Relaxed structures from a DFT study of a free-standing (-111) film of 5 cation layers cut from monoclinic (P21/c) ZrO2; with 2 × (O replaced by NH) on each face per 44 Å² cell

They can include metastable forms, forms that only their symmetry keeps from distorting, and reference structures, such as a clean host or a free molecule. Many lattices were held, and may come from another functional. Learned potentials proposed many of the starting structures, and made any amorphous part.

A film (4 H, 4 N, 36 O and 20 Zr atoms), relaxed in r2SCAN+rVV10:
64
Lattice="6.7597 0 0 3.2553 6.5656 0 0 0 30.9" pbc="T T F"
H 8.424 3.591 7.037
H 8.278 5.226 7.017
N 8.533 4.432 7.594
O 0.32 0.117 8.331
O 5.531 3.621 8.278
O 3.366 2.437 8.726
Zr 3.649 4.55 8.804
Zr 5.429 1.611 9.029
O 7.315 6.547 8.956
Zr 2.052 0.947 9.299
Zr 7.071 4.496 9.427
N 7.344 2.351 9.774
O 5.177 5.463 10.037
O 2.343 4.689 10.315
O 5.097 1.865 10.99
O 2.367 1.145 11.398
O 6.915 4.338 11.615
Zr 7.129 2.106 11.878
O 0.17 0.059 12.117
Zr 5.384 5.704 12.217
O 4.064 4.138 12.429
Zr 8.879 5.051 12.359
Zr 3.856 2.109 12.643
O 7.369 6.467 12.973
O 1.89 3.018 13.127
O 5.79 2.299 13.496
O 5.182 6.061 14.219
O 9.12 5.288 14.582
O 3.626 1.865 14.784
Zr 7.136 6.217 15.11
O 6.941 4.184 15.298
Zr 2.125 3.278 15.385
Zr 5.623 2.61 15.514
O 7.566 1.704 15.601
Zr 3.865 6.237 15.791
O 4.121 4.023 16.115
O 5.386 0.6 16.318
O 5.819 6.393 16.681
O 1.957 3.589 17.403
O 5.857 2.87 17.773
O 3.633 5.987 17.927
Zr 3.89 3.779 18.257
Zr 5.627 0.837 18.541
O 3.682 1.751 18.471
Zr 2.362 0.185 18.683
O 7.576 5.83 18.783
Zr 7.377 3.782 19.022
O 0.832 1.55 19.285
O 5.379 4.744 19.502
O 2.65 4.023 19.909
O 5.404 1.2 20.585
O 2.57 0.426 20.863
N 7.162 3.538 21.125
Zr 7.436 1.392 21.473
Zr 5.695 4.942 21.6
Zr 2.318 4.278 21.87
O 3.687 5.908 21.943
Zr 4.099 1.34 22.096
O 4.381 3.452 22.173
O 2.216 2.269 22.622
O 7.428 5.772 22.567
N 5.973 1.458 23.305
H 6.228 0.663 23.883
H 6.084 2.299 23.863

A film (4 H, 4 N, 36 O and 20 Zr atoms), relaxed in r2SCAN+rVV10:
64
Lattice="6.7597 0 0 3.2553 6.5656 0 0 0 30.9" pbc="T T F"
H 8.434 3.559 7.03
H 8.291 5.195 7.01
N 8.544 4.4 7.588
O 0.329 0.084 8.326
O 5.542 3.588 8.271
O 3.376 2.402 8.714
Zr 3.66 4.515 8.798
Zr 5.44 1.578 9.021
O 7.328 6.514 8.955
Zr 2.062 0.915 9.293
Zr 7.082 4.464 9.421
N 7.354 2.319 9.766
O 5.187 5.43 10.03
O 2.355 4.65 10.309
O 5.105 1.841 10.982
O 2.376 1.116 11.391
O 6.924 4.308 11.609
Zr 7.139 2.076 11.87
O 0.177 0.027 12.097
Zr 5.392 5.674 12.211
O 4.074 4.11 12.433
Zr 8.886 5.024 12.353
Zr 3.868 2.079 12.633
O 7.375 6.439 12.964
O 1.899 2.989 13.121
O 5.801 2.259 13.489
O 5.183 6.054 14.21
O 9.129 5.267 14.571
O 3.634 1.845 14.777
Zr 7.142 6.196 15.104
O 6.944 4.161 15.268
Zr 2.133 3.257 15.365
Zr 5.626 2.591 15.508
O 7.576 1.69 15.611
Zr 3.872 6.218 15.787
O 4.119 4.004 16.118
O 5.395 0.579 16.306
O 5.826 6.359 16.672
O 1.946 3.615 17.384
O 5.868 2.862 17.747
O 3.641 5.982 17.935
Zr 3.89 3.778 18.271
O 3.682 1.751 18.442
Zr 5.635 0.841 18.536
Zr 2.366 0.176 18.681
O 7.581 5.831 18.764
Zr 7.388 3.79 18.96
O 0.843 1.569 19.264
O 5.41 4.709 19.488
O 2.602 4.02 19.902
O 5.427 1.208 20.567
O 2.563 0.413 20.823
O 7.139 3.473 21.056
Zr 0.692 1.338 21.458
Zr 5.706 4.947 21.634
Zr 2.33 4.307 21.905
O 3.744 5.898 21.919
Zr 4.113 1.261 22.106
O 4.411 3.456 22.24
N 7.473 5.684 22.526
O 2.193 2.275 22.554
N 6.031 1.465 23.267
H 6.116 2.334 23.787
H 6.276 0.702 23.89

A film (4 H, 4 N, 36 O and 20 Zr atoms), relaxed in r2SCAN+rVV10:
64
Lattice="6.7597 0 0 3.2553 6.5656 0 0 0 30.9" pbc="T T F"
H 8.439 3.577 7.029
H 8.294 5.212 7.009
N 8.549 4.418 7.587
O 0.334 0.101 8.323
O 5.546 3.606 8.269
O 3.381 2.42 8.714
Zr 3.664 4.534 8.796
Zr 5.445 1.596 9.018
O 7.332 6.531 8.951
Zr 2.067 0.931 9.291
Zr 7.086 4.481 9.42
N 7.359 2.336 9.764
O 5.191 5.448 10.029
O 2.359 4.669 10.307
O 5.111 1.856 10.98
O 2.381 1.133 11.389
O 6.928 4.325 11.608
Zr 7.143 2.092 11.868
O 0.182 0.044 12.097
Zr 5.397 5.692 12.211
O 4.079 4.126 12.43
Zr 8.891 5.041 12.35
Zr 3.874 2.095 12.631
O 7.38 6.455 12.963
O 1.904 3.005 13.118
O 5.806 2.276 13.487
O 5.187 6.069 14.21
O 9.135 5.28 14.568
O 3.639 1.859 14.773
Zr 7.147 6.21 15.104
O 6.95 4.175 15.271
Zr 2.14 3.271 15.356
Zr 5.633 2.599 15.507
O 7.583 1.703 15.607
Zr 3.873 6.233 15.787
O 4.127 4.016 16.113
O 5.4 0.591 16.302
O 5.829 6.373 16.672
O 1.956 3.623 17.378
O 5.876 2.871 17.753
O 3.646 5.998 17.937
Zr 3.899 3.785 18.258
O 3.691 1.759 18.434
Zr 5.643 0.85 18.568
Zr 2.367 0.2 18.675
O 7.582 5.833 18.773
Zr 7.399 3.791 18.95
O 0.86 1.587 19.288
O 5.4 4.727 19.487
O 2.62 4.007 19.887
O 5.42 1.205 20.571
O 2.581 0.397 20.826
O 7.149 3.534 21.052
Zr 0.71 1.361 21.524
Zr 5.688 4.978 21.58
Zr 2.351 4.24 21.888
O 3.781 5.887 22.024
Zr 4.064 1.368 22.109
O 4.452 3.441 22.062
O 7.439 5.684 22.505
N 2.198 2.309 22.613
N 5.938 1.44 23.316
H 6.187 0.636 23.884
H 6.083 2.264 23.891
